Relaxed surfaces of WCo3 (P63/mmc)

Miller indices refer to the conventional cell with roughly a = 5.1 Å, c = 4.1 Å. A slab's termination, or an adsorbate's site, needn't be the most stable one. Unless it was free, the lattice is the bulk crystal's, which may come from another functional.

A (0001) slab with Co8 beyond the crystal's formula (38 Co and 10 W atoms, net moment 6.1 μB), relaxed in r2SCAN:
48
Lattice="5.1026 0 0 0 8.7277 0 0 0 25.0679" pbc="T T F"
Co 1.256 0.765 7.387
Co 3.847 0.765 7.387
Co 2.551 2.949 7.402
Co 1.254 5.087 7.39
Co 3.849 5.087 7.39
Co 0 7.337 7.383
Co 0 3.013 7.506
W 2.551 7.29 7.536
Co 0 1.408 9.441
W 2.551 1.452 9.433
Co 1.294 3.669 9.391
Co 3.808 3.669 9.391
Co 2.551 5.789 9.444
W 0 5.855 9.441
Co 1.25 8.025 9.463
Co 3.853 8.025 9.463
Co 1.253 0.713 11.504
Co 3.85 0.713 11.504
W 0 2.894 11.51
Co 2.551 2.962 11.481
Co 1.295 5.07 11.502
Co 3.808 5.07 11.502
Co 0 7.311 11.512
W 2.551 7.262 11.53
W 2.551 1.466 13.538
Co 0 1.417 13.556
Co 1.295 3.658 13.566
Co 3.808 3.658 13.566
W 0 5.834 13.558
Co 2.551 5.766 13.587
Co 1.253 8.015 13.564
Co 3.85 8.015 13.564
Co 1.25 0.703 15.605
Co 3.853 0.703 15.605
W 0 2.873 15.627
Co 2.551 2.939 15.624
Co 0 7.32 15.627
W 2.551 7.276 15.635
Co 1.294 5.059 15.677
Co 3.808 5.059 15.677
W 2.551 1.438 17.532
Co 0 5.715 17.561
Co 0 1.39 17.685
Co 1.254 3.64 17.678
Co 3.849 3.64 17.678
Co 2.551 5.779 17.665
Co 1.256 7.963 17.681
Co 3.847 7.963 17.681

A (0001) slab with Co16 beyond the crystal's formula (40 Co and 8 W atoms, net moment 9.2 μB), relaxed in r2SCAN:
48
Lattice="5.1026 0 0 0 8.7277 0 0 0 25.0679" pbc="T T F"
Co 2.551 2.884 7.397
Co 1.268 5.081 7.412
Co 3.835 5.081 7.412
Co 0 7.347 7.447
Co 1.251 0.67 7.462
Co 3.852 0.67 7.462
Co 0 2.996 7.48
Co 2.551 7.129 7.516
Co 0 1.426 9.431
Co 1.296 3.66 9.385
Co 3.806 3.66 9.385
Co 2.551 5.784 9.447
Co 1.282 8.006 9.445
Co 3.821 8.006 9.445
W 2.551 1.463 9.473
W 0 5.842 9.471
Co 1.246 0.707 11.499
Co 3.857 0.707 11.499
W 0 2.899 11.509
Co 2.551 2.965 11.492
Co 1.3 5.07 11.502
Co 3.802 5.07 11.502
Co 0 7.313 11.5
W 2.551 7.263 11.524
W 2.551 1.465 13.544
Co 0 1.415 13.568
Co 1.3 3.657 13.566
Co 3.802 3.657 13.566
W 0 5.829 13.559
Co 2.551 5.763 13.576
Co 1.246 8.021 13.569
Co 3.857 8.021 13.569
Co 1.282 0.722 15.623
Co 3.821 0.722 15.623
W 0 2.886 15.597
Co 2.551 2.944 15.62
Co 0 7.302 15.637
W 2.551 7.264 15.595
Co 1.296 5.068 15.683
Co 3.806 5.068 15.683
Co 0 1.381 17.621
Co 2.551 1.598 17.552
Co 0 5.732 17.587
Co 1.251 8.057 17.606
Co 3.852 8.057 17.606
Co 1.268 3.647 17.656
Co 3.835 3.647 17.656
Co 2.551 5.844 17.671

A (0001) slab (36 Co and 12 W atoms), relaxed in RPBE:
48
Lattice="5.1423 0 0 0 8.8925 0 0 0 25.0548" pbc="T T F"
Co 1.301 0.748 7.359
Co 3.841 0.748 7.359
Co 2.571 2.978 7.367
Co 1.27 5.195 7.359
Co 3.872 5.195 7.359
Co 0 7.424 7.367
W 0 2.956 7.486
W 2.571 7.403 7.486
Co 0 1.439 9.42
W 2.571 1.493 9.385
Co 1.312 3.73 9.421
Co 3.831 3.73 9.421
W 0 5.94 9.385
Co 2.571 5.886 9.42
Co 1.26 8.176 9.421
Co 3.883 8.176 9.421
Co 1.258 0.722 11.488
Co 3.884 0.722 11.488
W 0 2.956 11.518
Co 2.571 3.009 11.489
Co 1.313 5.169 11.488
Co 3.829 5.169 11.488
W 2.571 7.402 11.518
Co 0 7.455 11.489
W 2.571 1.49 13.537
W 0 5.936 13.537
Co 0 1.437 13.566
Co 1.313 3.724 13.566
Co 3.829 3.724 13.566
Co 2.571 5.883 13.566
Co 1.258 8.17 13.566
Co 3.884 8.17 13.566
Co 1.26 0.717 15.633
Co 3.883 0.717 15.633
Co 2.571 3.007 15.635
Co 1.312 5.163 15.633
Co 3.831 5.163 15.633
Co 0 7.453 15.635
W 0 2.953 15.67
W 2.571 7.399 15.67
W 2.571 1.49 17.568
W 0 5.936 17.568
Co 0 1.469 17.688
Co 1.27 3.698 17.696
Co 3.872 3.698 17.696
Co 2.571 5.915 17.688
Co 1.301 8.144 17.696
Co 3.841 8.144 17.696

A (0001) slab with CO2H added as an adsorbate (1 C, 72 Co, 1 H, 2 O and 24 W atoms, net moment 1.1 μB), relaxed in RPBE with the first 48 atoms held:
100
Lattice="5.1423 8.8925 0 -5.1423 8.8925 0 0 0 25.0548" pbc="T T F"
Co -1.27 5.195 6.109
Co 1.27 5.195 6.109
Co 0 7.424 6.117
Co -3.841 9.641 6.109
Co -1.301 9.641 6.109
Co 1.301 9.641 6.109
Co 3.841 9.641 6.109
Co -2.571 11.87 6.117
Co 2.571 11.87 6.117
Co -1.27 14.087 6.109
Co 1.27 14.087 6.109
Co 0 16.317 6.117
W 0 2.956 6.236
W -2.571 7.403 6.236
W 2.571 7.403 6.236
W 0 11.849 6.236
W 0 5.94 8.135
W -2.571 10.386 8.135
W 2.571 10.386 8.135
W 0 14.832 8.135
Co 0 1.439 8.17
Co -1.312 3.73 8.171
Co 1.312 3.73 8.171
Co -2.571 5.886 8.17
Co 2.571 5.886 8.17
Co -3.883 8.176 8.171
Co -1.26 8.176 8.171
Co 1.26 8.176 8.171
Co 3.883 8.176 8.171
Co 0 10.332 8.17
Co -1.312 12.622 8.171
Co 1.312 12.622 8.171
Co -1.313 5.169 10.238
Co 1.313 5.169 10.238
Co 0 7.455 10.239
Co -3.884 9.615 10.238
Co -1.258 9.615 10.238
Co 1.258 9.615 10.238
Co 3.884 9.615 10.238
Co -2.571 11.902 10.239
Co 2.571 11.902 10.239
Co -1.313 14.061 10.238
Co 1.313 14.061 10.238
Co 0 16.348 10.239
W 0 2.956 10.268
W -2.571 7.402 10.268
W 2.571 7.402 10.268
W 0 11.849 10.268
Co 0.003 1.437 12.323
Co -1.313 3.721 12.316
Co 1.317 3.722 12.32
Co -2.571 5.882 12.309
W 0.002 5.933 12.284
Co 2.569 5.881 12.313
Co -3.885 8.176 12.318
Co -1.256 8.172 12.315
Co 1.257 8.17 12.312
Co 3.885 8.171 12.313
Co -0.001 10.326 12.313
W -2.57 10.383 12.302
W 2.571 10.382 12.282
Co -1.318 12.614 12.319
Co 1.313 12.617 12.312
W -0.001 14.829 12.285
W 0 2.96 14.409
Co 1.31 5.144 14.392
Co -1.317 5.162 14.372
W -2.569 7.401 14.402
W 2.571 7.396 14.409
Co 0.003 7.452 14.378
Co -3.868 9.619 14.407
Co -1.261 9.612 14.383
Co 1.259 9.608 14.378
Co 3.88 9.608 14.38
W -0.002 11.848 14.407
Co -2.581 11.876 14.418
Co 2.569 11.898 14.377
Co -1.32 14.055 14.376
Co 1.314 14.058 14.375
Co 0 16.35 14.379
W 0.008 5.927 16.304
W 2.555 10.384 16.31
W 0.004 14.829 16.308
Co -0.035 1.476 16.404
Co -1.288 3.705 16.434
Co -2.569 5.918 16.431
Co 2.585 5.935 16.425
Co -3.839 8.134 16.422
Co -1.298 8.134 16.424
Co 1.298 8.143 16.437
Co 3.84 8.147 16.434
W -2.561 10.376 16.432
Co 0.001 10.359 16.419
Co -1.243 12.618 16.424
Co 1.279 12.589 16.432
Co 1.306 3.738 16.565
C 1.59 3.03 18.292
O -2.985 10.775 18.48
H 0.851 4.494 19.195
O 1.265 3.644 19.444

A (0001) slab with CO2H added as an adsorbate (1 C, 72 Co, 1 H, 2 O and 24 W atoms, net moment 1.2 μB), relaxed in RPBE with the first 48 atoms held:
100
Lattice="5.1423 8.8925 0 -5.1423 8.8925 0 0 0 25.0548" pbc="T T F"
Co -1.27 5.195 6.109
Co 1.27 5.195 6.109
Co 0 7.424 6.117
Co -3.841 9.641 6.109
Co -1.301 9.641 6.109
Co 1.301 9.641 6.109
Co 3.841 9.641 6.109
Co -2.571 11.87 6.117
Co 2.571 11.87 6.117
Co -1.27 14.087 6.109
Co 1.27 14.087 6.109
Co 0 16.317 6.117
W 0 2.956 6.236
W -2.571 7.403 6.236
W 2.571 7.403 6.236
W 0 11.849 6.236
W 0 5.94 8.135
W -2.571 10.386 8.135
W 2.571 10.386 8.135
W 0 14.832 8.135
Co 0 1.439 8.17
Co -1.312 3.73 8.171
Co 1.312 3.73 8.171
Co -2.571 5.886 8.17
Co 2.571 5.886 8.17
Co -3.883 8.176 8.171
Co -1.26 8.176 8.171
Co 1.26 8.176 8.171
Co 3.883 8.176 8.171
Co 0 10.332 8.17
Co -1.312 12.622 8.171
Co 1.312 12.622 8.171
Co -1.313 5.169 10.238
Co 1.313 5.169 10.238
Co 0 7.455 10.239
Co -3.884 9.615 10.238
Co -1.258 9.615 10.238
Co 1.258 9.615 10.238
Co 3.884 9.615 10.238
Co -2.571 11.902 10.239
Co 2.571 11.902 10.239
Co -1.313 14.061 10.238
Co 1.313 14.061 10.238
Co 0 16.348 10.239
W 0 2.956 10.268
W -2.571 7.402 10.268
W 2.571 7.402 10.268
W 0 11.849 10.268
Co -0.001 1.439 12.315
Co -1.312 3.727 12.323
Co 1.314 3.728 12.32
Co -2.567 5.879 12.316
W 0.001 5.936 12.302
Co 2.567 5.879 12.319
Co -3.884 8.17 12.311
Co -1.254 8.171 12.315
Co 1.255 8.171 12.314
Co 3.885 8.17 12.313
Co -0.001 10.328 12.311
W -2.572 10.385 12.284
W 2.57 10.383 12.282
Co -1.317 12.615 12.314
Co 1.314 12.616 12.313
W 0 14.828 12.285
W 0.006 2.949 14.408
Co -1.299 5.17 14.405
Co 1.29 5.164 14.418
W -2.566 7.397 14.403
Co 0.001 7.447 14.386
W 2.572 7.396 14.405
Co -3.881 9.607 14.372
Co -1.26 9.611 14.378
Co 1.257 9.609 14.378
Co 3.882 9.607 14.377
W -0.002 11.846 14.41
Co -2.588 11.903 14.392
Co 2.57 11.898 14.378
Co -1.314 14.048 14.377
Co 1.317 14.054 14.377
Co 0.004 16.346 14.378
W -2.574 10.397 16.309
W 2.564 10.371 16.308
W 0.004 14.829 16.311
Co 0.001 1.457 16.423
Co -1.291 3.662 16.41
Co -2.579 5.918 16.418
W -0.003 5.947 16.432
Co 2.611 5.924 16.414
Co -3.837 8.149 16.437
Co -1.306 8.149 16.425
Co 1.303 8.146 16.427
Co 3.849 8.147 16.434
Co -0.002 10.357 16.43
Co -1.248 12.593 16.436
Co 1.268 12.586 16.433
Co 1.326 3.706 16.567
C 0.862 4.32 18.291
O 0.163 5.392 18.478
H -3.39 11.837 19.201
O 1.226 3.731 19.445

A (0001) slab with CO2H added as an adsorbate (1 C, 72 Co, 1 H, 2 O and 24 W atoms, net moment 1.2 μB), relaxed in RPBE with the first 48 atoms held:
100
Lattice="5.1423 8.8925 0 -5.1423 8.8925 0 0 0 25.0548" pbc="T T F"
Co -1.27 5.195 6.109
Co 1.27 5.195 6.109
Co 0 7.424 6.117
Co -3.841 9.641 6.109
Co -1.301 9.641 6.109
Co 1.301 9.641 6.109
Co 3.841 9.641 6.109
Co -2.571 11.87 6.117
Co 2.571 11.87 6.117
Co -1.27 14.087 6.109
Co 1.27 14.087 6.109
Co 0 16.317 6.117
W 0 2.956 6.236
W -2.571 7.403 6.236
W 2.571 7.403 6.236
W 0 11.849 6.236
W 0 5.94 8.135
W -2.571 10.386 8.135
W 2.571 10.386 8.135
W 0 14.832 8.135
Co 0 1.439 8.17
Co -1.312 3.73 8.171
Co 1.312 3.73 8.171
Co -2.571 5.886 8.17
Co 2.571 5.886 8.17
Co -3.883 8.176 8.171
Co -1.26 8.176 8.171
Co 1.26 8.176 8.171
Co 3.883 8.176 8.171
Co 0 10.332 8.17
Co -1.312 12.622 8.171
Co 1.312 12.622 8.171
Co -1.313 5.169 10.238
Co 1.313 5.169 10.238
Co 0 7.455 10.239
Co -3.884 9.615 10.238
Co -1.258 9.615 10.238
Co 1.258 9.615 10.238
Co 3.884 9.615 10.238
Co -2.571 11.902 10.239
Co 2.571 11.902 10.239
Co -1.313 14.061 10.238
Co 1.313 14.061 10.238
Co 0 16.348 10.239
W 0 2.956 10.268
W -2.571 7.402 10.268
W 2.571 7.402 10.268
W 0 11.849 10.268
Co 0.004 1.439 12.321
Co -1.309 3.723 12.317
Co 1.317 3.722 12.326
Co -2.57 5.883 12.308
W 0.002 5.933 12.282
Co 2.567 5.88 12.316
Co -3.885 8.177 12.316
Co -1.257 8.173 12.316
Co 1.256 8.17 12.31
Co 3.885 8.172 12.311
Co -0.002 10.326 12.311
W -2.571 10.386 12.305
W 2.571 10.383 12.281
Co -1.323 12.612 12.323
Co 1.314 12.617 12.31
W 0 14.829 12.284
W 0.006 2.96 14.426
Co 1.311 5.149 14.404
Co -1.314 5.167 14.371
W -2.573 7.4 14.399
Co 0.003 7.45 14.379
W 2.574 7.4 14.403
Co -3.866 9.621 14.402
Co -1.267 9.619 14.388
Co 1.259 9.608 14.374
Co 3.881 9.61 14.373
W 0 11.847 14.398
Co 2.572 11.898 14.373
Co -1.315 14.054 14.374
Co 1.316 14.057 14.373
Co 0 16.351 14.376
Co -2.589 11.878 14.452
W -0.007 5.953 16.301
W 2.564 10.384 16.31
W 0.007 14.832 16.307
Co -0.029 1.448 16.397
Co -1.307 3.702 16.426
Co -2.572 5.918 16.428
Co 2.59 5.947 16.41
Co -3.844 8.136 16.421
Co -1.298 8.14 16.418
Co 1.298 8.15 16.434
Co 3.841 8.15 16.431
Co 0.011 10.361 16.414
Co -1.23 12.61 16.407
Co 1.277 12.59 16.43
W -2.561 10.373 16.461
Co 1.291 3.762 16.558
O 1.324 3.69 18.552
O -2.722 10.596 18.558
C -3.292 11.593 19.134
H -3.321 11.572 20.236
